Relaxed structures from a DFT study of interstitial N in HfO2 (P21/c)

They can include metastable forms, forms that only their symmetry keeps from distorting, and reference structures, such as a clean host or a free molecule. Many lattices were held, and may come from another functional. Learned potentials proposed many of the starting structures, and made any amorphous part.

A supercell with the defect (32 Hf, 1 N and 64 O atoms, charge +2, net moment 1 μB), relaxed in r2SCAN:
97
Lattice="1.7293 0 -10.4475 9.3624 0 5.2101 -5.1136 -10.3633 0.0068" pbc="T T T"
O -1.317 -8.456 -9.355
Hf 0.36 -2.422 -9.373
Hf -2.571 -10.283 -8.851
O 4.377 -0.769 -8.72
O -0.987 -6.391 -8.61
N -1.622 -7.586 -8.35
O 1.096 -9.022 -7.955
O 1.013 -3.876 -7.94
O 1.48 -6.486 -7.775
O 1.536 -1.366 -7.733
O 3.332 -4.338 -7.011
O -1.826 -9.646 -6.931
Hf 5.069 -5.392 -6.767
Hf 5.087 -0.215 -6.756
Hf -0.001 -5.354 -6.669
Hf 2.197 -7.996 -6.308
Hf 2.194 -2.806 -6.288
Hf 7.288 -2.82 -6.337
O 3.929 -6.931 -6.053
O 3.935 -1.768 -6.075
O -1.207 -6.842 -5.98
O 0.617 -9.106 -5.353
O 5.871 -9.114 -5.308
O 0.613 -3.93 -5.313
O 5.688 -3.916 -5.333
O 1.13 -6.432 -5.127
O 6.222 -6.428 -5.118
O 6.224 -1.264 -5.133
O 1.119 -1.25 -5.107
O 8.053 -3.577 -4.458
O -2.193 -8.61 -4.399
O 2.935 -8.646 -4.426
O 2.905 -3.423 -4.394
Hf -0.458 -7.558 -4.127
Hf 4.632 -7.549 -4.131
Hf -0.447 -2.368 -4.122
Hf 4.625 -2.336 -4.148
Hf 1.759 -10.17 -3.715
Hf -3.367 -10.121 -3.695
Hf 1.758 -4.966 -3.681
Hf 6.709 -4.898 -3.716
O -1.646 -6.064 -3.39
O 3.468 -6.032 -3.44
O 8.593 -0.894 -3.432
O 3.478 -0.816 -3.434
O 0.204 -9.036 -2.731
O 5.295 -9.026 -2.737
O 0.176 -3.837 -2.711
O 5.261 -3.807 -2.725
O 0.678 -6.52 -2.518
O 5.707 -6.445 -2.487
O 0.693 -1.317 -2.485
O 5.795 -1.331 -2.522
O 7.629 -4.323 -1.885
O 2.514 -9.52 -1.818
O 2.466 -4.332 -1.779
O -2.618 -9.462 -1.717
Hf -0.891 -5.382 -1.546
Hf 4.198 -5.382 -1.496
Hf 4.224 -0.22 -1.546
Hf 9.338 -0.214 -1.523
Hf 1.379 -8.001 -1.147
Hf 6.471 -7.974 -1.124
Hf 1.323 -2.798 -1.088
Hf 6.457 -2.798 -1.098
O 3.069 -6.933 -0.838
O 3.066 -1.739 -0.838
O 8.173 -1.725 -0.811
O -2.04 -6.902 -0.717
O -0.226 -9.099 -0.126
O 4.867 -9.1 -0.119
O -0.242 -3.939 -0.1
O 4.876 -3.903 -0.113
O 0.348 -6.41 0.076
O 5.354 -6.429 0.109
O 0.212 -1.291 0.124
O 5.382 -1.24 0.087
O 2.046 -8.624 0.803
O 7.205 -3.471 0.775
O 2.059 -3.395 0.837
Hf -1.018 -7.579 1.006
Hf 3.792 -7.559 1.065
Hf 3.811 -2.358 1.066
Hf 0.937 -10.181 1.54
Hf 6.012 -4.956 1.503
Hf 0.923 -4.915 1.523
O 2.624 -6.027 1.784
O 7.754 -0.868 1.814
O 4.434 -9.01 2.503
O 4.429 -3.849 2.495
O 4.928 -6.511 2.712
O 4.924 -1.343 2.697
O 1.655 -9.51 3.44
O 6.748 -4.314 3.393
Hf 8.488 -0.221 3.714
Hf 5.552 -7.921 4.071
O 7.279 -1.74 4.403

A supercell with the defect (32 Hf, 1 N and 64 O atoms, charge +2, net moment 1 μB), relaxed in HSE06:
97
Lattice="1.7293 0 -10.4475 9.3624 0 5.2101 -5.1136 -10.3633 0.0068" pbc="T T T"
O -1.317 -8.452 -9.331
Hf -2.572 -10.289 -8.843
O 4.367 -0.788 -8.702
O -1 -6.412 -8.598
N -1.634 -7.585 -8.353
O 1.113 -9.024 -7.964
O 1.024 -3.876 -7.943
O 1.466 -6.484 -7.774
O 1.528 -1.36 -7.724
O 3.344 -4.321 -7.029
O -1.822 -9.643 -6.937
Hf 5.064 -5.393 -6.768
Hf 5.083 -0.218 -6.755
Hf -0.002 -5.352 -6.666
Hf -2.884 -7.976 -6.34
Hf 2.204 -8 -6.308
Hf 2.199 -2.806 -6.286
Hf 7.293 -2.821 -6.338
O 3.928 -1.756 -6.058
O 3.917 -6.912 -6.034
O -1.214 -6.83 -5.97
O 0.63 -9.105 -5.362
O 5.889 -9.117 -5.315
O 0.623 -3.93 -5.32
O 5.701 -3.915 -5.34
O 1.12 -6.432 -5.123
O 6.211 -6.43 -5.113
O 1.109 -1.252 -5.098
O 6.214 -1.265 -5.125
O 8.06 -3.587 -4.474
O 2.95 -8.665 -4.447
O -2.183 -8.623 -4.416
O 2.916 -3.44 -4.411
Hf 9.717 -2.423 -4.162
Hf -0.463 -7.557 -4.129
Hf 4.629 -7.547 -4.13
Hf -0.45 -2.368 -4.12
Hf 4.623 -2.335 -4.148
Hf 1.765 -10.17 -3.715
Hf -3.361 -10.118 -3.696
Hf 1.763 -4.966 -3.68
Hf 6.712 -4.895 -3.719
O -1.656 -6.079 -3.374
O 3.455 -6.052 -3.421
O 8.583 -0.912 -3.413
O 3.47 -0.831 -3.419
O 0.217 -9.037 -2.74
O 5.301 -9.028 -2.743
O 0.187 -3.84 -2.717
O 5.273 -3.807 -2.735
O 0.669 -6.518 -2.513
O 5.698 -6.441 -2.483
O 0.684 -1.316 -2.476
O 5.786 -1.329 -2.515
O 7.64 -4.312 -1.902
O 2.527 -9.501 -1.839
O 2.48 -4.314 -1.798
O -2.608 -9.446 -1.732
Hf -0.895 -5.383 -1.547
Hf 4.196 -5.384 -1.497
Hf 4.221 -0.22 -1.547
Hf 9.333 -0.213 -1.521
Hf 1.385 -8.001 -1.149
Hf 1.328 -2.799 -1.087
Hf 6.463 -2.799 -1.099
O 3.058 -6.916 -0.821
O 3.057 -1.721 -0.821
O 8.162 -1.707 -0.791
O -2.045 -6.894 -0.703
O -0.219 -9.092 -0.133
O 4.878 -9.099 -0.125
O -0.232 -3.939 -0.105
O 4.888 -3.9 -0.123
O 0.343 -6.413 0.081
O 5.342 -6.428 0.116
O 0.201 -1.294 0.135
O 5.373 -1.24 0.094
O 2.06 -8.645 0.782
O 7.217 -3.489 0.755
O 2.073 -3.414 0.818
Hf -1.016 -7.58 1.004
Hf 3.789 -7.56 1.062
Hf 3.81 -2.357 1.065
Hf 0.945 -10.181 1.541
Hf 6.017 -4.955 1.502
Hf 0.928 -4.914 1.522
O 2.612 -6.045 1.801
O 7.744 -0.888 1.834
O 4.447 -9.01 2.495
O 4.441 -3.851 2.487
O 4.918 -6.512 2.72
O 4.916 -1.344 2.704
O 1.67 -9.494 3.421
O 6.76 -4.299 3.377
Hf 8.487 -0.224 3.716
Hf 5.554 -7.92 4.068
O 7.269 -1.725 4.423

A supercell with the defect (32 Hf, 1 N and 64 O atoms, charge +2, net moment 1 μB), relaxed in PBEsol:
97
Lattice="1.7293 0 -10.4475 9.3624 0 5.2101 -5.1136 -10.3633 0.0068" pbc="T T T"
Hf 0.36 -2.417 -9.372
O -1.328 -8.454 -9.341
Hf -2.574 -10.285 -8.85
O 4.377 -0.77 -8.718
O -0.994 -6.392 -8.601
N -1.616 -7.589 -8.329
O 1.096 -9.023 -7.952
O 1.016 -3.873 -7.936
O 1.477 -6.485 -7.773
O 1.533 -1.368 -7.734
O 3.336 -4.338 -7.012
O -1.827 -9.654 -6.931
Hf 5.072 -5.397 -6.768
Hf 5.091 -0.22 -6.755
Hf 0.003 -5.354 -6.667
Hf -2.884 -7.977 -6.343
Hf 2.196 -8 -6.308
Hf 2.193 -2.811 -6.288
Hf 7.286 -2.825 -6.337
O 3.928 -6.93 -6.051
O 3.934 -1.768 -6.073
O -1.208 -6.836 -5.976
O 0.619 -9.106 -5.351
O 5.876 -9.117 -5.309
O 0.614 -3.93 -5.308
O 5.688 -3.915 -5.334
O 1.131 -6.431 -5.125
O 6.223 -6.428 -5.123
O 6.224 -1.263 -5.135
O 1.12 -1.248 -5.108
O 8.054 -3.575 -4.459
O -2.187 -8.611 -4.406
O 2.939 -8.646 -4.428
O 2.908 -3.424 -4.396
Hf -0.455 -7.552 -4.126
Hf 4.637 -7.545 -4.132
Hf -0.443 -2.362 -4.121
Hf 4.628 -2.332 -4.148
Hf 1.757 -10.164 -3.715
Hf -3.367 -10.113 -3.698
Hf 1.756 -4.961 -3.68
Hf 6.706 -4.895 -3.718
O -1.649 -6.066 -3.386
O 3.468 -6.033 -3.436
O 8.592 -0.892 -3.431
O 3.476 -0.817 -3.433
O 0.205 -9.035 -2.729
O 5.297 -9.025 -2.739
O 0.176 -3.837 -2.708
O 5.261 -3.806 -2.724
O 0.677 -6.52 -2.517
O 5.71 -6.446 -2.494
O 0.692 -1.318 -2.487
O 5.795 -1.332 -2.524
O 7.632 -4.321 -1.887
O 2.517 -9.518 -1.82
O 2.47 -4.331 -1.781
O -2.615 -9.459 -1.725
Hf -0.89 -5.389 -1.542
Hf 4.201 -5.387 -1.496
Hf 4.225 -0.225 -1.547
Hf 9.341 -0.216 -1.523
Hf 1.376 -8.006 -1.145
Hf 1.32 -2.803 -1.089
Hf 6.457 -2.803 -1.099
O 3.065 -6.931 -0.836
O 3.061 -1.736 -0.836
O 8.172 -1.722 -0.809
O -2.044 -6.905 -0.711
O -0.227 -9.1 -0.123
O 4.87 -9.098 -0.12
O -0.242 -3.941 -0.098
O 4.877 -3.902 -0.114
O 0.346 -6.409 0.076
O 5.354 -6.426 0.103
O 0.211 -1.293 0.122
O 5.381 -1.239 0.085
O 2.048 -8.624 0.801
O 7.209 -3.471 0.773
O 2.063 -3.397 0.834
Hf -1.021 -7.577 1.01
Hf 3.797 -7.555 1.062
Hf 3.814 -2.354 1.065
Hf 0.935 -10.175 1.539
Hf 6.011 -4.951 1.501
Hf 0.922 -4.911 1.523
O 2.621 -6.029 1.785
O 7.751 -0.868 1.816
O 4.433 -9.01 2.501
O 4.431 -3.849 2.494
O 4.927 -6.514 2.706
O 4.924 -1.345 2.696
O 1.657 -9.509 3.437
O 6.749 -4.316 3.393
Hf 8.49 -0.226 3.713
Hf 5.547 -7.925 4.068
O 7.277 -1.74 4.405

A supercell with the defect (32 Hf, 1 N and 64 O atoms, charge +2, net moment 1 μB), relaxed in RPBE:
97
Lattice="1.7293 0 -10.4475 9.3624 0 5.2101 -5.1136 -10.3633 0.0068" pbc="T T T"
O -1.315 -8.461 -9.357
Hf 0.363 -2.421 -9.375
Hf -2.57 -10.283 -8.854
O 4.4 -0.73 -8.754
O -0.975 -6.379 -8.622
N -1.606 -7.589 -8.34
O 1.081 -9.017 -7.945
O 0.995 -3.876 -7.933
O 1.498 -6.486 -7.78
O 1.546 -1.378 -7.744
O 3.306 -4.379 -6.973
O -1.845 -9.67 -6.901
Hf 5.073 -5.393 -6.766
Hf 5.09 -0.211 -6.759
Hf 0.001 -5.355 -6.669
Hf 2.194 -7.993 -6.309
Hf 2.19 -2.808 -6.289
Hf 7.284 -2.821 -6.336
O 3.957 -6.972 -6.091
O 3.957 -1.801 -6.112
O -1.199 -6.855 -5.987
O 0.601 -9.107 -5.345
O 5.857 -9.112 -5.298
O 0.599 -3.934 -5.301
O 5.67 -3.918 -5.325
O 1.147 -6.429 -5.134
O 6.238 -6.424 -5.129
O 6.239 -1.26 -5.143
O 1.134 -1.245 -5.119
O -2.214 -8.581 -4.368
O 2.91 -8.607 -4.389
O 8.04 -3.56 -4.432
O 2.88 -3.385 -4.36
Hf 4.627 -2.335 -4.15
Hf -0.455 -7.557 -4.124
Hf 4.637 -7.551 -4.134
Hf -0.443 -2.365 -4.123
Hf 1.754 -10.168 -3.716
Hf -3.372 -10.121 -3.696
Hf 1.755 -4.965 -3.681
Hf 6.7 -4.9 -3.711
O 3.496 -5.989 -3.48
O 8.614 -0.859 -3.47
O 3.498 -0.785 -3.468
O -1.628 -6.034 -3.415
O 0.19 -9.035 -2.722
O 5.283 -9.025 -2.73
O 0.161 -3.83 -2.702
O 5.242 -3.804 -2.713
O 0.692 -6.525 -2.527
O 5.713 -6.453 -2.493
O 0.708 -1.319 -2.494
O 5.81 -1.338 -2.533
O 7.611 -4.346 -1.859
O 2.488 -9.56 -1.781
O -2.635 -9.49 -1.692
O 2.438 -4.371 -1.741
Hf -0.888 -5.381 -1.546
Hf 4.198 -5.381 -1.495
Hf 4.225 -0.223 -1.549
Hf 9.344 -0.215 -1.526
Hf 1.377 -8.004 -1.148
Hf 6.466 -7.973 -1.12
Hf 1.318 -2.797 -1.088
Hf 6.454 -2.798 -1.097
O 3.094 -6.972 -0.875
O 3.084 -1.773 -0.871
O 8.197 -1.76 -0.846
O -2.027 -6.923 -0.739
O -0.235 -9.111 -0.122
O 4.852 -9.103 -0.11
O -0.256 -3.942 -0.091
O 4.859 -3.906 -0.103
O 0.362 -6.402 0.065
O 5.366 -6.425 0.099
O 0.225 -1.285 0.113
O 5.395 -1.238 0.078
O 2.015 -8.579 0.843
O 7.184 -3.436 0.808
O 2.032 -3.352 0.877
Hf -1.009 -7.579 1.003
Hf 3.794 -7.558 1.064
Hf 3.812 -2.356 1.067
Hf 0.932 -10.18 1.54
Hf 6.007 -4.955 1.505
Hf 0.922 -4.913 1.525
O 2.65 -5.987 1.746
O 7.78 -0.826 1.777
O 4.416 -9.006 2.512
O 4.412 -3.843 2.504
O 4.941 -6.515 2.698
O 4.937 -1.346 2.688
O 6.725 -4.347 3.425
O 1.628 -9.547 3.477
Hf 8.49 -0.217 3.713
Hf 5.551 -7.924 4.069
O 7.3 -1.772 4.368
